Relaxed crystal structures

URh2Si2 (I4/mmm), relaxed in PBE:
{"group": "I4/mmm", "cell": {"a": 4.027, "c": 10.052}, "sites": [["U", "2a", 0, 0, 0], ["Rh", "4d", 0, 0.5, 0.25], ["Si", "4e", 0, 0, 0.383]]}

UAu2Zn2 (I4/mmm), relaxed in PBE:
{"group": "I4/mmm", "cell": {"a": 4.001, "c": 12.587}, "sites": [["U", "2a", 0, 0, 0], ["Zn", "4d", 0, 0.5, 0.25], ["Au", "4e", 0, 0, 0.3905]]}

UAu2Cd2 (I4/mmm), relaxed in PBE:
{"group": "I4/mmm", "cell": {"a": 4.138, "c": 13.405}, "sites": [["U", "2a", 0, 0, 0], ["Cd", "4d", 0, 0.5, 0.25], ["Au", "4e", 0, 0, 0.399]]}

UHg2Zn2 (I4/mmm), relaxed in PBE:
{"group": "I4/mmm", "cell": {"a": 4.227, "c": 12.366}, "sites": [["U", "2a", 0, 0, 0], ["Zn", "4d", 0, 0.5, 0.25], ["Hg", "4e", 0, 0, 0.3853]]}

UAu2Ga2 (I4/mmm), relaxed in PBE:
{"group": "I4/mmm", "cell": {"a": 4.149, "c": 11.931}, "sites": [["U", "2a", 0, 0, 0], ["Ga", "4d", 0, 0.5, 0.25], ["Au", "4e", 0, 0, 0.3868]]}

UMg2Au2 (I4/mmm), relaxed in PBE:
{"group": "I4/mmm", "cell": {"a": 4.116, "c": 12.961}, "sites": [["U", "2a", 0, 0, 0], ["Mg", "4d", 0, 0.5, 0.25], ["Au", "4e", 0, 0, 0.3932]]}

UAg2Ge2 (I4/mmm), relaxed in PBE:
{"group": "I4/mmm", "cell": {"a": 4.128, "c": 11.741}, "sites": [["U", "2a", 0, 0, 0], ["Ag", "4d", 0, 0.5, 0.25], ["Ge", "4e", 0, 0, 0.3953]]}
